Relaxed structures from a DFT study of Cl at the coincidence interface of Mo(110) with N-terminated wurtzite AlN(000-1)

They can include metastable forms and reference structures, such as a clean host or a free molecule. Learned potentials proposed many of the starting structures, and made any amorphous part.

A slab (Al40ClMo72N40, net moment 7.3 μB), relaxed in r2SCAN with the first 32 atoms held:
153
Lattice="-2.7286 7.7175 0 -10.9142 0 0 0 0 34.56" pbc="T T F"
N -8.164 2.907 13.831
N -2.707 2.907 13.831
N -10.884 4.419 13.782
N -5.427 4.419 13.782
N -8.126 5.993 13.817
N -2.669 5.993 13.817
N -10.852 7.528 13.809
N -5.396 7.528 13.809
N -10.875 1.337 13.861
N -5.418 1.337 13.861
Al -9.093 4.477 14.441
Al -3.636 4.477 14.441
Al -11.752 5.965 14.443
Al -6.295 5.965 14.443
Al -9.059 1.349 14.467
Al -3.602 1.349 14.467
Al -11.819 2.879 14.457
Al -6.362 2.879 14.457
Al -9.062 7.506 14.5
Al -3.604 7.506 14.5
Mo -10.664 1.088 16.959
Mo -5.207 1.088 16.959
Mo -9.786 6.134 17.048
Mo -4.329 6.134 17.048
Mo -7.94 1.014 17.072
Mo -2.483 1.014 17.072
Mo -8.805 3.602 17.067
Mo -3.348 3.602 17.067
Mo -11.526 3.683 17.09
Mo -6.069 3.683 17.09
Mo -12.526 6.201 17.091
Mo -7.07 6.201 17.091
Cl -5.419 1.328 3.805
Al -5.42 1.351 5.94
N -3.642 1.343 6.517
N -6.339 2.867 6.52
N -3.619 4.436 6.542
N -9.07 4.456 6.517
N -3.631 7.53 6.526
N -9.055 7.551 6.528
N -9.08 1.369 6.617
N -11.816 2.896 6.625
N -11.799 5.996 6.622
N -6.343 5.962 6.638
Al -8.161 2.957 6.947
Al -2.757 5.985 6.91
Al -10.912 1.3 6.959
Al -2.747 2.924 6.963
Al -10.817 4.439 6.953
Al -5.368 4.399 6.969
Al -8.182 5.96 6.964
Al -5.387 7.536 6.958
Al -10.849 7.553 6.992
N -10.86 1.367 8.9
N -8.141 2.885 8.892
N -2.678 2.876 8.899
N -10.89 4.437 8.901
N -5.433 4.44 8.906
N -8.139 5.992 8.899
N -2.672 5.984 8.89
N -10.872 7.526 8.903
N -5.424 7.523 8.896
N -5.412 1.357 9.004
Al -3.615 1.345 9.427
Al -9.064 1.359 9.447
Al -11.8 2.891 9.446
Al -6.343 2.887 9.425
Al -9.066 4.44 9.397
Al -3.605 4.439 9.393
Al -11.805 5.981 9.438
Al -6.343 5.988 9.441
Al -9.053 7.533 9.423
Al -3.605 7.524 9.395
N -9.074 4.442 11.336
N -3.615 4.443 11.335
N -3.611 7.529 11.334
N -9.077 1.352 11.367
N -3.614 1.353 11.37
N -11.807 2.883 11.366
N -6.357 2.888 11.367
N -11.798 5.986 11.352
N -6.342 5.987 11.355
N -9.074 7.522 11.354
Al -10.883 1.34 11.91
Al -5.424 1.344 11.893
Al -8.161 2.904 11.903
Al -2.704 2.903 11.901
Al -10.881 4.434 11.881
Al -5.425 4.433 11.877
Al -8.147 5.985 11.893
Al -2.692 5.988 11.887
Al -10.87 7.527 11.901
Al -5.41 7.529 11.894
Mo -9.751 2.329 19.231
Mo -7.005 2.326 19.226
Mo -4.294 2.329 19.231
Mo -1.548 2.326 19.226
Mo -7.939 4.907 19.246
Mo -2.482 4.907 19.246
Mo -11.582 7.489 19.214
Mo -8.84 7.492 19.231
Mo -6.125 7.489 19.214
Mo -3.383 7.492 19.231
Mo -10.651 4.918 19.253
Mo -5.194 4.918 19.253
Mo -10.658 1.05 21.461
Mo -5.201 1.05 21.461
Mo -7.93 1.052 21.461
Mo -2.473 1.052 21.461
Mo -11.569 3.624 21.466
Mo -8.837 3.618 21.464
Mo -6.112 3.624 21.466
Mo -3.38 3.618 21.464
Mo -12.481 6.197 21.467
Mo -9.754 6.201 21.463
Mo -7.024 6.197 21.467
Mo -4.296 6.201 21.463
Mo -9.748 2.339 23.697
Mo -7.021 2.336 23.695
Mo -4.291 2.339 23.697
Mo -1.564 2.336 23.695
Mo -10.659 4.907 23.699
Mo -7.932 4.913 23.697
Mo -5.202 4.907 23.699
Mo -2.474 4.913 23.697
Mo -11.569 7.484 23.696
Mo -8.842 7.483 23.696
Mo -6.112 7.484 23.696
Mo -3.385 7.484 23.696
Mo -10.66 1.052 25.938
Mo -7.931 1.051 25.939
Mo -5.203 1.052 25.938
Mo -2.474 1.051 25.939
Mo -11.569 3.626 25.938
Mo -8.84 3.622 25.938
Mo -6.112 3.626 25.938
Mo -3.383 3.622 25.938
Mo -12.479 6.196 25.937
Mo -9.75 6.197 25.938
Mo -7.022 6.196 25.937
Mo -4.293 6.197 25.938
Mo -9.751 2.34 28.063
Mo -7.021 2.338 28.063
Mo -4.293 2.34 28.063
Mo -1.564 2.338 28.063
Mo -10.659 4.909 28.062
Mo -7.931 4.911 28.064
Mo -5.202 4.909 28.062
Mo -2.474 4.911 28.064
Mo -11.57 7.483 28.063
Mo -8.84 7.481 28.063
Mo -6.113 7.483 28.063
Mo -3.383 7.481 28.063
